Relaxed point defects in SrC2O2N2 (R3c)

Each is one defect in a periodic cell, named by the atoms that it adds and removes. Nearby atoms may have rearranged, and its site needn't be the most stable one. Unless it was free, the lattice is the bulk crystal's, which may come from another functional.

One O vacancy (C24N24O23Sr12, charge +2), loosely relaxed in r2SCAN:
83
Lattice="5.9557 -3.4385 8.3764 -5.9557 -3.4385 8.3764 0 -6.877 -8.3764" pbc="T T T"
N -1.022 -7.763 -3.661
C -1.218 -6.432 -3.704
C 0.27 -8.172 -3.638
N 1.319 -7.333 -3.55
C 1.034 -6.007 -3.58
N -0.22 -5.519 -3.639
O 3.974 -8.578 -1.627
O -3.491 -9.625 -1.446
C 0.447 -8.027 -0.39
N -0.896 -7.873 -0.423
N 1.304 -6.993 -0.39
C -1.362 -6.614 -0.392
C 0.76 -5.755 -0.4
N -0.566 -5.521 -0.432
O 0.895 -9.245 -0.312
O -2.647 -6.416 -0.295
O 1.586 -4.754 -0.335
Sr 3.79 -6.501 0.081
Sr -1.635 -10.217 0.247
N 4.596 -10.611 1.66
C 5.068 -9.346 1.679
N -5.531 -9.04 1.706
O 4.182 -8.396 1.687
O -0.828 -2.515 1.685
C -0.441 -1.276 1.715
C -4.675 -10.084 1.817
N 0.889 -1.053 1.805
O -3.415 -9.799 1.95
Sr 1.794 -3.476 2.043
Sr 2.081 -10.084 2.08
Sr -3.899 -7.094 2.28
O 2.43 -5.97 2.51
O -2.048 -5.21 2.475
O -0.461 -9.457 2.587
C 1.221 -6.425 2.619
C -1.035 -6.017 2.59
N 0.214 -5.517 2.609
C -0.26 -8.174 2.66
N 1.026 -7.757 2.693
N -1.316 -7.341 2.65
O 1.793 -11.837 3.95
Sr 4.211 -6.972 3.95
Sr -1.946 -3.247 4.045
O 3.429 -2.926 3.958
Sr -2.108 -10.464 4.225
O -5.107 -5.945 4.273
O 3.531 -9.414 4.533
O 0.475 -2.571 4.637
O -3.911 -8.631 4.775
C -0.669 -5.972 5.846
N 0.645 -5.68 5.838
O -1.547 -5.028 5.773
N -1.138 -7.243 5.952
C 1.508 -6.707 6.001
Sr 1.91 -10.426 6.111
C -0.225 -8.218 6.077
N 1.111 -7.99 6.12
O 2.774 -6.412 6.076
O -0.622 -9.455 6.17
Sr 2.043 -3.619 6.209
Sr -3.588 -6.628 6.269
C -1.013 -12.773 6.88
N 0.276 -12.461 6.891
N 4.559 -3.915 7.033
C -4.689 -3.047 6.975
N -5.043 -4.479 7.109
C 5.639 -4.484 7.098
Sr 3.536 -7.256 8.562
O -2.566 -5.815 8.664
C -1.393 -6.313 8.907
N -0.338 -5.469 8.88
O 1.928 -5.254 8.941
C 0.882 -6.007 9.05
N -1.283 -7.624 9.182
N 1.08 -7.324 9.308
C -0.019 -8.102 9.368
O 0.102 -9.366 9.575
N -0.397 -5.607 12.232
C -1.262 -6.649 12.309
C 0.912 -5.914 12.322
N -0.869 -7.934 12.42
C 0.463 -8.153 12.495
N 1.386 -7.174 12.47

One O vacancy (C24N24O23Sr12, charge +1, atomic moments summing to 0.6 μB), relaxed in r2SCAN:
83
Lattice="5.9557 -3.4385 8.3764 -5.9557 -3.4385 8.3764 0 -6.877 -8.3764" pbc="T T T"
C -1.236 -6.432 -3.667
C 0.26 -8.17 -3.571
N -1.034 -7.76 -3.601
C 1.02 -6 -3.563
N -0.238 -5.516 -3.62
N 1.306 -7.324 -3.515
O 3.978 -8.592 -1.644
O -3.498 -9.581 -1.508
N -0.893 -7.856 -0.371
C -1.342 -6.589 -0.373
C 0.795 -5.763 -0.374
N -0.527 -5.509 -0.418
C 0.447 -8.029 -0.336
N 1.321 -7.007 -0.346
O -2.621 -6.37 -0.298
O 1.631 -4.772 -0.316
O 0.881 -9.251 -0.25
Sr -1.702 -10.235 0.15
N 4.59 -10.598 1.719
C 5.073 -9.338 1.715
N -5.526 -9.04 1.73
O 4.197 -8.377 1.727
C -4.676 -10.089 1.828
O -0.852 -2.505 1.804
C -0.454 -1.269 1.78
N 0.877 -1.054 1.839
O -3.413 -9.812 1.941
Sr 1.78 -3.484 2.042
Sr 2.062 -10.073 2.086
Sr -3.868 -7.099 2.247
O 2.428 -5.972 2.54
O -2.043 -5.188 2.502
O -0.48 -9.447 2.626
C 1.219 -6.425 2.64
C -1.036 -6.001 2.613
N 0.217 -5.511 2.624
C -0.274 -8.168 2.689
N 1.016 -7.755 2.717
N -1.323 -7.323 2.679
O 1.774 -11.836 3.915
O 3.419 -2.94 3.91
Sr 4.197 -6.975 4
Sr -1.986 -3.23 4.125
O -5.108 -5.953 4.186
Sr -2.127 -10.517 4.264
O 3.511 -9.423 4.566
O 0.469 -2.568 4.741
O -3.931 -8.621 4.778
O -1.557 -4.988 5.848
C -0.691 -5.948 5.878
N 0.627 -5.672 5.859
C -0.275 -8.201 6.043
N -1.178 -7.211 5.956
C 1.474 -6.718 5.986
O -0.688 -9.431 6.132
N 1.062 -7.998 6.066
O 2.745 -6.445 6.065
Sr 1.861 -10.468 6.154
Sr -3.657 -6.592 6.287
Sr 2.103 -3.624 6.296
C -1.017 -12.857 6.875
N 0.267 -12.467 6.873
C -4.712 -3.082 6.937
N 4.6 -3.886 7.014
C 5.624 -4.668 7.083
N -5.012 -4.434 7.054
Sr -2.098 -10.012 8.377
Sr 3.629 -7.167 8.516
O -2.548 -5.86 8.715
C -1.358 -6.338 8.908
N -0.329 -5.46 8.88
O 1.935 -5.191 8.869
C 0.909 -5.972 8.989
N -1.207 -7.656 9.119
C 0.073 -8.102 9.25
N 1.149 -7.289 9.196
O 0.233 -9.369 9.395
N -0.412 -5.616 12.187
N -0.873 -7.944 12.345
C -1.272 -6.661 12.258
C 0.897 -5.918 12.274
C 0.458 -8.159 12.42
N 1.376 -7.177 12.392

One N vacancy (C24N23O24Sr12, charge +1), relaxed in r2SCAN:
83
Lattice="5.9557 -3.4385 8.3764 -5.9557 -3.4385 8.3764 0 -6.877 -8.3764" pbc="T T T"
C 0.346 -8.227 -3.567
N -1.007 -7.924 -3.533
N 1.215 -7.157 -3.459
C -1.058 -6.606 -3.443
C 0.406 -6.091 -3.391
O 0.713 -4.886 -3.32
O 3.872 -8.641 -1.641
O -0.463 -2.556 -1.628
O -3.575 -9.348 -1.286
N -0.868 -7.92 -0.367
C -1.271 -6.637 -0.37
N -0.419 -5.588 -0.394
O 0.858 -9.371 -0.253
C 0.464 -8.133 -0.31
N 1.374 -7.145 -0.273
O -2.539 -6.363 -0.328
C 0.892 -5.883 -0.306
O 1.76 -4.922 -0.228
Sr -1.745 -10.332 0.109
N 4.616 -10.58 1.784
O -0.797 -2.485 1.825
C -0.415 -1.245 1.817
C -4.653 -10.048 1.945
C 5.084 -9.313 1.867
O 4.208 -8.357 1.911
Sr -3.781 -7.012 1.927
N 0.919 -1.02 1.882
Sr 2.036 -10.079 2.014
O -3.39 -9.76 2.039
N -5.518 -9.007 1.952
Sr 1.806 -3.538 2.079
O -1.98 -5.197 2.448
O -0.481 -9.474 2.603
N -1.303 -7.343 2.647
C -0.995 -6.026 2.61
C -0.262 -8.199 2.688
N 0.257 -5.545 2.708
N 1.031 -7.797 2.775
C 1.258 -6.466 2.772
O 2.465 -6.012 2.791
O -4.936 -5.854 3.877
O 3.495 -2.943 3.859
O 1.806 -11.699 3.982
Sr -1.959 -3.301 4.064
Sr -2.15 -10.623 4.199
Sr 4.381 -6.866 4.257
O 0.707 -2.544 4.661
O 3.879 -9.312 4.965
C -0.507 -8.146 5.906
N 0.833 -7.977 5.916
N -1.391 -7.13 5.868
C 1.28 -6.708 5.931
C -0.868 -5.882 5.909
N 0.454 -5.636 5.911
O -0.95 -9.364 5.97
O 2.555 -6.474 6.01
O -1.702 -4.89 5.98
Sr 1.718 -10.383 6.277
Sr -3.883 -6.544 6.387
Sr 2.157 -3.761 6.363
C -1.072 -12.876 6.869
C 5.683 -4.718 6.877
N 4.626 -3.891 6.858
N 0.167 -12.368 6.998
N -4.951 -4.288 6.993
C -4.768 -2.951 7.04
Sr -2.038 -10.123 8.358
Sr 3.826 -7.096 8.357
O 0.447 -9.462 8.798
O 2.011 -5.208 8.848
C 0.24 -8.187 8.904
N -1.05 -7.775 8.926
C -1.25 -6.443 8.926
O -2.458 -5.976 8.851
C 1.009 -6.025 8.933
N 1.294 -7.35 8.95
N -0.245 -5.535 8.964
C 0.59 -8.071 12.21
N -0.75 -7.892 12.174
N 1.471 -7.053 12.241
C -1.188 -6.622 12.207
N -0.361 -5.549 12.245
C 0.958 -5.805 12.274

One N vacancy (C24N23O24Sr12, charge -1), relaxed in r2SCAN:
83
Lattice="5.9557 -3.4385 8.3764 -5.9557 -3.4385 8.3764 0 -6.877 -8.3764" pbc="T T T"
C 0.208 -8.186 -3.615
N -1.078 -7.763 -3.614
C -1.271 -6.429 -3.593
N 1.262 -7.36 -3.523
C 0.987 -6.032 -3.459
N -0.265 -5.532 -3.497
O -0.522 -2.496 -1.821
O 3.978 -8.539 -1.734
O -3.503 -9.41 -1.308
C 0.605 -8.083 -0.276
N -0.738 -7.976 -0.31
N 1.257 -6.903 -0.257
C -0.987 -6.606 -0.286
O -2.285 -6.14 -0.265
O 1.197 -9.292 -0.173
C 0.235 -5.943 -0.238
O 0.533 -4.614 -0.133
Sr -2.01 -3.674 -0.074
Sr 3.807 -6.762 -0.01
Sr -1.557 -10.331 0.106
N 4.674 -10.504 1.716
C -4.574 -10.099 1.818
C 5.206 -9.263 1.783
N -5.382 -9.017 1.814
O -0.864 -2.429 1.818
C -0.414 -1.214 1.757
N 0.929 -1.051 1.771
O -3.3 -9.877 1.907
O 4.366 -8.279 1.858
Sr -3.664 -6.995 1.934
Sr 2.128 -10.099 2.132
Sr 1.606 -3.539 2.103
O -0.396 -9.519 2.612
O 2.481 -6 2.594
C -0.195 -8.24 2.704
N 1.091 -7.813 2.71
C 1.285 -6.484 2.722
N -1.25 -7.409 2.787
C -0.969 -6.084 2.819
O -1.97 -5.264 2.799
N 0.278 -5.589 2.86
O -5.123 -5.902 3.718
O 3.374 -2.916 3.863
O 1.718 -11.777 4.05
Sr -2.161 -10.49 4.224
Sr 4.267 -6.897 4.178
Sr -2.096 -3.207 4.223
O 0.409 -2.584 4.625
O 3.483 -9.398 4.662
O -3.96 -8.67 4.961
N 0.816 -7.909 5.945
O -0.996 -9.248 6.037
C -0.531 -8.045 5.98
N -1.389 -6.999 6.004
C 1.293 -6.65 5.993
O 2.574 -6.449 6.042
C -0.831 -5.771 6.047
N 0.501 -5.556 6.029
O -1.629 -4.755 6.153
Sr 2.119 -3.513 6.218
Sr 1.882 -10.299 6.418
Sr -3.998 -6.74 6.542
C 5.671 -4.675 6.735
N 4.642 -3.81 6.739
C -0.996 -12.811 6.777
N 0.259 -12.354 6.923
N -4.948 -4.302 6.893
C -4.71 -2.973 6.977
O 0.527 -9.592 8.687
C 0.289 -8.33 8.861
N -1.01 -7.948 8.892
C -1.258 -6.624 8.945
O -2.484 -6.212 8.853
N 1.321 -7.474 8.977
C 1.003 -6.155 9.051
N -0.275 -5.698 9.051
O 1.984 -5.324 9.081
C 0.435 -8.111 12.117
N -0.902 -7.895 12.094
N 1.338 -7.113 12.198
C -1.312 -6.618 12.187
C 0.849 -5.855 12.287
N -0.465 -5.566 12.264

One Sr vacancy (C24N24O24Sr11, charge -2), relaxed in r2SCAN:
83
Lattice="5.9557 -3.4385 8.3764 -5.9557 -3.4385 8.3764 0 -6.877 -8.3764" pbc="T T T"
C 0.293 -8.172 -3.584
N 1.349 -7.34 -3.58
N -0.987 -7.75 -3.477
C 1.081 -6.011 -3.516
C -1.178 -6.418 -3.378
N -0.162 -5.516 -3.383
O 4.076 -8.648 -1.936
O -3.401 -9.437 -1.683
O -0.383 -2.572 -1.414
O 0.939 -9.303 -0.32
C 0.469 -8.082 -0.336
N -0.884 -7.982 -0.331
N 1.314 -7.046 -0.312
C -1.382 -6.74 -0.242
C 0.734 -5.832 -0.236
N -0.611 -5.642 -0.216
O -2.665 -6.563 -0.142
O 1.472 -4.78 -0.145
C -4.729 -10.153 1.799
O -3.463 -9.876 1.801
C -0.508 -1.33 1.817
N 0.827 -1.124 1.763
N 4.535 -10.666 1.865
N -5.58 -9.108 1.886
O -0.9 -2.569 1.878
Sr 2.006 -9.988 1.994
C 5.013 -9.396 1.968
Sr -3.947 -7.103 2.091
Sr 1.721 -3.598 2.068
O 4.165 -8.468 2.199
O -0.566 -9.455 2.425
C -0.386 -8.187 2.628
N -1.444 -7.356 2.631
O -2.182 -5.216 2.634
C -1.18 -6.028 2.716
N 0.886 -7.767 2.816
N 0.057 -5.529 2.876
C 1.071 -6.432 2.95
O 2.244 -5.957 3.136
O 1.741 -11.766 3.824
O 3.417 -2.943 3.786
O -5.078 -5.911 4.022
Sr -2.111 -10.552 4.227
Sr -2.059 -3.164 4.209
Sr 4.251 -6.936 4.251
O 0.488 -2.568 4.662
O -3.874 -8.639 4.763
O 3.585 -9.382 5.07
O -0.605 -9.239 5.586
C -0.267 -8.021 5.764
N -1.203 -7.047 5.796
N 1.06 -7.783 5.925
C -0.744 -5.789 5.941
C 1.43 -6.506 6.028
N 0.562 -5.472 6.006
O -1.631 -4.846 6.041
O 2.691 -6.218 6.168
Sr 2.248 -3.541 6.238
Sr 1.658 -10.289 6.392
Sr -3.752 -6.698 6.439
C -0.917 -12.88 6.709
N 0.351 -12.423 6.708
C -4.611 -3.015 6.786
C 5.786 -4.737 6.949
N -4.823 -4.339 6.914
N 4.745 -3.881 6.924
Sr 3.758 -7.071 8.417
Sr -1.757 -3.499 8.396
O 0.493 -9.452 8.814
O -2.514 -6.027 8.815
C 0.206 -8.206 8.912
N -1.09 -7.812 8.931
C -1.294 -6.49 8.909
N -0.314 -5.546 8.944
O 1.942 -5.173 8.938
N 1.246 -7.323 8.975
C 0.949 -6.008 8.964
C -1.27 -6.643 12.139
N -0.429 -5.59 12.07
N -0.859 -7.922 12.226
C 0.886 -5.86 12.164
C 0.478 -8.12 12.28
N 1.376 -7.12 12.25

One C vacancy (C23N24O24Sr12, charge -4), loosely relaxed in r2SCAN:
83
Lattice="5.9557 -3.4385 8.3764 -5.9557 -3.4385 8.3764 0 -6.877 -8.3764" pbc="T T T"
C -1.282 -6.407 -3.674
C 0.951 -5.914 -3.685
N -0.318 -5.455 -3.697
N -1.044 -7.735 -3.574
N 1.284 -7.224 -3.574
C 0.258 -8.101 -3.509
O 3.951 -8.643 -1.653
O -3.484 -9.281 -1.392
O -0.32 -2.512 -1.178
O 1.732 -4.972 -0.573
C 0.89 -5.942 -0.476
C 0.483 -8.184 -0.35
N -0.848 -7.988 -0.416
N 1.382 -7.196 -0.413
C -1.271 -6.715 -0.413
O -2.536 -6.446 -0.416
N -0.426 -5.663 -0.43
O 0.892 -9.414 -0.235
Sr -2.112 -3.785 0.113
Sr -1.657 -10.337 0.165
C 5.052 -9.378 1.726
N -5.537 -9.097 1.683
O 4.188 -8.424 1.718
N 4.563 -10.631 1.794
C -4.708 -10.158 1.781
C -0.49 -1.311 1.82
N 0.848 -1.124 1.828
O -3.439 -9.891 1.862
O 3.073 -5.663 1.943
O -0.913 -2.526 1.872
Sr 1.912 -10.053 2.136
Sr -3.693 -7.109 2.11
Sr 1.717 -3.884 2.086
O -2.178 -5.193 2.302
O -0.644 -9.45 2.389
N -1.193 -7.224 2.581
C -0.161 -8.144 2.757
C -0.998 -5.853 2.767
N 1.048 -8.006 3.143
N -0.067 -5.145 3.283
Sr 3.248 -6.953 3.754
O 1.378 -11.607 4.002
O -4.748 -5.808 4.032
Sr -1.801 -3.443 4.049
Sr -2.118 -10.42 4.078
O 3.319 -3.372 4.072
O 3.446 -9.457 4.605
O -4.01 -8.528 4.571
O 0.502 -2.482 4.961
N -1.348 -7.08 5.835
O -0.839 -9.304 5.886
C -0.443 -8.071 5.916
C -0.874 -5.833 6.038
N 0.877 -7.864 6.083
O -1.756 -4.881 6.133
Sr 1.703 -10.312 6.195
C 1.275 -6.588 6.168
O 2.546 -6.32 6.224
N 0.423 -5.549 6.221
Sr -3.881 -6.56 6.264
Sr 2.205 -3.691 6.345
C -0.987 -12.857 6.882
N 0.254 -12.336 6.892
N 4.719 -3.867 7.028
C -4.669 -2.899 6.987
C 5.792 -4.682 7.107
N -4.837 -4.232 7.072
Sr -2.078 -9.987 8.423
N -0.924 -7.741 8.733
O 0.559 -9.445 8.794
C 0.339 -8.173 8.888
O -2.382 -5.998 8.908
C -1.171 -6.442 8.955
O 2.073 -5.201 8.996
N 1.37 -7.334 9.085
C 1.077 -6.014 9.088
N -0.18 -5.531 9.164
N 1.354 -6.989 12.332
C 0.686 -5.821 12.32
N -0.661 -5.736 12.281
N -0.758 -8.114 12.393
C 0.593 -8.114 12.362
C -1.349 -6.903 12.358

One C vacancy (C23N24O24Sr12, charge -3, atomic moments summing to 0.7 μB), relaxed in r2SCAN:
83
Lattice="5.9557 -3.4385 8.3764 -5.9557 -3.4385 8.3764 0 -6.877 -8.3764" pbc="T T T"
C -1.344 -6.41 -3.704
C 0.893 -5.914 -3.676
N -0.38 -5.459 -3.725
N -1.106 -7.733 -3.57
C 0.196 -8.102 -3.488
N 1.222 -7.224 -3.542
O 3.96 -8.628 -1.677
O -3.476 -9.292 -1.417
O -0.332 -2.506 -1.185
O 1.747 -4.963 -0.519
N -0.848 -7.972 -0.394
N 1.388 -7.186 -0.386
C -1.267 -6.696 -0.397
O -2.53 -6.422 -0.395
C 0.897 -5.932 -0.444
N -0.418 -5.646 -0.41
C 0.484 -8.169 -0.326
O 0.889 -9.401 -0.202
Sr -1.668 -10.337 0.139
Sr -2.109 -3.747 0.105
C 5.078 -9.441 1.715
N -5.515 -9.147 1.676
O 4.207 -8.49 1.697
N 4.601 -10.699 1.799
C -4.67 -10.195 1.791
C -0.437 -1.368 1.848
O -3.406 -9.907 1.88
O -0.846 -2.592 1.929
N 0.898 -1.165 1.851
O 3.155 -5.695 1.992
Sr 1.792 -3.912 2.027
Sr -3.812 -7.109 2.119
Sr 1.967 -9.983 2.166
O -2.167 -5.187 2.361
O -0.556 -9.452 2.474
N -1.336 -7.294 2.565
C -0.251 -8.131 2.739
C -1.082 -5.955 2.708
N 0.949 -7.796 3.085
N -0.007 -5.369 3.133
Sr 3.457 -6.926 3.809
O 1.39 -11.582 3.992
Sr -2.169 -10.455 4.123
O -4.748 -5.782 4.052
Sr -1.866 -3.403 4.094
O 3.321 -3.343 4.063
O 3.384 -9.458 4.536
O -4.069 -8.527 4.59
O 0.438 -2.485 4.985
N -1.332 -7.079 5.815
O -0.818 -9.302 5.866
C -0.425 -8.07 5.897
C -0.857 -5.832 6.006
N 0.897 -7.86 6.063
C 1.295 -6.584 6.139
O -1.737 -4.877 6.093
Sr 1.714 -10.316 6.23
O 2.564 -6.311 6.211
N 0.441 -5.542 6.169
Sr -3.867 -6.555 6.291
Sr 2.204 -3.658 6.359
C -0.983 -12.848 6.871
N 0.261 -12.334 6.886
N 4.716 -3.855 7.022
C -4.667 -2.902 6.976
C 5.785 -4.676 7.101
N -4.842 -4.233 7.067
Sr -2.049 -10.01 8.424
N -0.919 -7.736 8.704
O 0.568 -9.433 8.779
C 0.343 -8.159 8.874
C -1.174 -6.438 8.919
O -2.389 -6.001 8.853
N 1.368 -7.317 9.095
C 1.068 -5.996 9.112
N -0.193 -5.523 9.145
O 2.065 -5.179 9.074
N 1.357 -6.963 12.334
C 0.691 -5.791 12.314
N -0.655 -5.707 12.27
N -0.754 -8.084 12.406
C 0.596 -8.086 12.376
C -1.345 -6.872 12.357

One interstitial O atom (C24N24O25Sr12, charge -2), loosely relaxed in r2SCAN:
85
Lattice="5.9557 -3.4385 8.3764 -5.9557 -3.4385 8.3764 0 -6.877 -8.3764" pbc="T T T"
N -1.258 -7.894 -3.752
C -1.329 -6.591 -3.741
N -0.286 -5.735 -3.581
C 0.008 -8.557 -3.407
C 0.926 -6.337 -3.389
N 1.141 -7.636 -3.245
O -0.269 -9.309 -2.258
O -0.577 -2.624 -1.915
O -3.574 -9.525 -1.64
O 3.884 -8.668 -1.525
O -2.584 -6.28 -0.385
N -0.467 -5.476 -0.422
C -1.301 -6.527 -0.29
C 0.843 -5.748 -0.277
O 1.7 -4.773 -0.257
N 1.335 -6.992 -0.127
C 0.441 -7.985 0.025
N -0.901 -7.767 0.001
O 0.853 -9.184 0.237
O -0.663 -2.282 1.236
C -0.279 -1.073 1.431
N 4.764 -10.399 1.531
N 1.058 -0.859 1.528
C -4.495 -9.911 1.696
C 5.252 -9.155 1.694
N -5.349 -8.861 1.744
O -3.224 -9.644 1.819
O 4.376 -8.2 1.815
Sr -3.616 -6.996 1.934
Sr 1.676 -3.327 2.041
Sr 2.235 -10.009 2.188
O 2.582 -5.912 2.517
O -1.887 -5.167 2.519
N 0.366 -5.484 2.576
C 1.385 -6.369 2.681
C -0.877 -5.968 2.699
N 1.195 -7.678 2.929
N -1.157 -7.262 2.974
C -0.094 -8.103 3.051
O -0.277 -9.359 3.22
O 1.713 -11.857 3.849
O -5.049 -5.992 3.813
O 3.399 -3.036 3.913
O 0.374 -2.619 3.989
Sr 4.271 -7.041 4.152
Sr -2.257 -10.6 4.264
Sr -2.042 -3.319 4.256
O 3.437 -9.444 4.451
O -3.98 -8.965 5.012
C 1.242 -6.755 5.937
O 2.499 -6.455 5.936
C -0.943 -6.071 5.947
N 0.361 -5.728 5.892
N 0.873 -8.049 6.013
N -1.391 -7.342 6.022
O -1.853 -5.149 5.952
Sr 1.819 -10.483 6.083
C -0.452 -8.301 6.057
Sr -3.979 -6.762 6.13
Sr 1.929 -3.462 6.083
O -0.815 -9.541 6.166
C 5.594 -4.797 6.651
N -5.021 -4.412 6.706
N 4.556 -3.946 6.752
C -4.792 -3.09 6.799
C -1.09 -12.943 6.851
N 0.183 -12.48 6.897
Sr -1.559 -3.37 8.045
Sr 3.775 -6.976 8.18
Sr -2.078 -9.967 8.419
O -2.403 -5.824 8.92
O 2.068 -5.099 8.879
O 0.458 -9.337 9.016
C 0.267 -8.064 9.028
N -1.017 -7.632 9.036
N 1.327 -7.228 9.01
C -1.212 -6.297 8.986
C 1.058 -5.899 8.963
N -0.191 -5.399 8.97
C 0.474 -8.205 12.139
N 1.363 -7.199 12.11
N -0.863 -8.015 12.155
C -1.29 -6.739 12.2
C 0.858 -5.948 12.16
N -0.46 -5.673 12.192

One interstitial O atom (C24N24O25Sr12, charge -1, atomic moments summing to 0.9 μB), loosely relaxed in r2SCAN:
85
Lattice="5.9557 -3.4385 8.3764 -5.9557 -3.4385 8.3764 0 -6.877 -8.3764" pbc="T T T"
N -1.276 -7.848 -3.667
C -1.37 -6.537 -3.711
N -0.329 -5.672 -3.621
C 0.022 -8.436 -3.461
C 0.899 -6.242 -3.495
N 1.137 -7.547 -3.371
O -0.097 -9.326 -2.381
O -0.53 -2.63 -1.852
O -3.527 -9.519 -1.69
O 3.931 -8.687 -1.429
O -2.549 -6.352 -0.382
N -0.437 -5.54 -0.439
C -1.269 -6.597 -0.332
C 0.877 -5.8 -0.31
O 1.727 -4.82 -0.284
N 1.379 -7.045 -0.18
C 0.493 -8.047 -0.067
N -0.849 -7.852 -0.12
O 0.907 -9.257 0.118
O -0.676 -2.336 1.356
C -0.293 -1.119 1.505
N 4.75 -10.445 1.607
N 1.046 -0.902 1.574
C -4.508 -9.948 1.702
C 5.237 -9.195 1.734
O -3.234 -9.675 1.79
N -5.362 -8.901 1.752
O 4.365 -8.238 1.85
Sr -3.652 -7.01 1.979
Sr 1.737 -3.379 2.015
Sr 2.202 -10.009 2.197
O 2.563 -5.911 2.496
O -1.903 -5.133 2.515
N 0.352 -5.462 2.573
C 1.362 -6.362 2.655
C -0.896 -5.943 2.675
N 1.166 -7.673 2.877
N -1.186 -7.244 2.904
C -0.127 -8.089 2.98
O -0.32 -9.349 3.12
O 1.658 -11.843 3.846
O -5.111 -5.974 3.811
O 3.336 -3.029 4.006
O 0.264 -2.566 3.971
Sr 4.224 -7.005 4.163
Sr -2.165 -3.28 4.242
Sr -2.261 -10.577 4.254
O 3.394 -9.422 4.504
O -4.02 -8.872 4.858
C -0.937 -6.019 5.944
N 0.37 -5.69 5.904
C -0.468 -8.257 6.038
N 0.86 -8.016 6.004
N -1.397 -7.286 6.003
C 1.241 -6.726 5.951
O 2.501 -6.429 5.98
O -1.838 -5.085 5.958
Sr 1.765 -10.455 6.136
O -0.842 -9.495 6.141
Sr -3.97 -6.75 6.118
Sr 2.065 -3.636 6.396
C 5.65 -4.806 6.698
N -4.965 -4.413 6.71
N 4.619 -3.954 6.831
C -4.743 -3.089 6.787
C -1.034 -12.948 6.913
N 0.235 -12.479 6.915
Sr 3.83 -7.042 8.226
Sr -1.645 -3.426 8.154
Sr -2.044 -9.985 8.442
O 2.09 -5.091 8.803
C 1.087 -5.901 8.931
O 0.506 -9.339 8.972
C 0.311 -8.067 9.008
N -0.976 -7.645 9.044
N 1.366 -7.225 8.978
C -1.173 -6.313 9.007
O -2.369 -5.842 8.964
N -0.162 -5.405 8.975
C 0.41 -8.189 12.148
N 1.296 -7.181 12.09
N -0.924 -7.997 12.204
C 0.794 -5.929 12.163
N -0.521 -5.655 12.227
C -1.354 -6.722 12.26

One interstitial N atom (C24N25O24Sr12, charge +1), loosely relaxed in r2SCAN:
85
Lattice="5.9557 -3.4385 8.3764 -5.9557 -3.4385 8.3764 0 -6.877 -8.3764" pbc="T T T"
N 1.451 -7.242 -3.752
C 1.171 -5.909 -3.707
N -0.076 -5.41 -3.57
C 0.472 -8.102 -3.515
C -1.072 -6.266 -3.318
N -0.784 -7.622 -3.109
N -1.546 -8.317 -2.103
O -0.521 -2.753 -1.697
C 4.687 -9.688 -1.219
O -3.798 -9.464 -1.224
O 3.633 -8.949 -1.125
N -0.969 -7.812 -0.83
C 0.381 -8.14 -0.552
O 0.672 -9.373 -0.536
C -1.391 -6.533 -0.427
N 1.262 -7.18 -0.301
O -2.632 -6.307 -0.293
C 0.814 -5.894 -0.266
N -0.5 -5.57 -0.214
O 1.7 -4.973 -0.216
N 0.962 -1.05 1.727
C -4.575 -10.086 1.765
O -3.306 -9.826 1.779
N -5.42 -9.032 1.825
C -0.366 -1.254 1.838
C 5.181 -9.311 1.929
O -0.777 -2.487 1.867
N 4.69 -10.574 1.967
Sr 2.146 -10.044 1.961
O 4.314 -8.348 2.022
Sr -3.784 -7.039 2.137
Sr 1.843 -3.467 2.089
O -0.34 -9.415 2.383
C -0.148 -8.142 2.534
N -1.203 -7.307 2.485
C -0.933 -5.981 2.618
O -1.941 -5.176 2.574
N 1.134 -7.733 2.696
C 1.323 -6.399 2.74
O 2.526 -5.925 2.727
N 0.314 -5.49 2.757
O 1.921 -11.715 3.935
Sr -2.016 -10.439 3.957
O -4.985 -5.844 3.995
Sr -1.908 -3.205 4.159
Sr 4.317 -6.822 4.266
O -3.801 -8.546 4.522
O 0.595 -2.479 4.71
O 3.692 -9.307 5.129
N -1.4 -7.259 5.909
C -0.909 -6.001 5.896
N 0.403 -5.723 5.896
O -1.766 -5.021 5.922
O -0.912 -9.49 6.049
C -0.497 -8.258 5.97
N 0.84 -8.06 5.977
C 1.25 -6.779 5.956
O 2.513 -6.494 6.034
Sr 2.108 -3.833 6.23
Sr 1.698 -10.544 6.297
Sr -3.892 -6.635 6.298
C 5.577 -4.918 6.891
N -5.082 -4.436 6.944
N -0.057 -12.551 7.141
N 4.481 -4.156 7.06
C -4.968 -3.099 7.091
Sr -1.78 -3.524 8.196
Sr -2.025 -10.18 8.424
Sr 3.742 -7 8.413
O -2.522 -6 8.737
C -1.316 -6.451 8.894
N -0.326 -5.527 8.931
O 1.924 -5.176 8.869
O 0.408 -9.449 9.019
C 0.191 -8.177 9.032
N -1.108 -7.777 8.984
C 0.93 -6.005 8.967
N 1.234 -7.32 9.052
C 0.587 -8.048 12.315
N -0.747 -7.82 12.295
N 1.506 -7.062 12.301
C -1.143 -6.536 12.283
O -2.41 -6.252 12.302
C 1.036 -5.799 12.283
N -0.273 -5.492 12.271
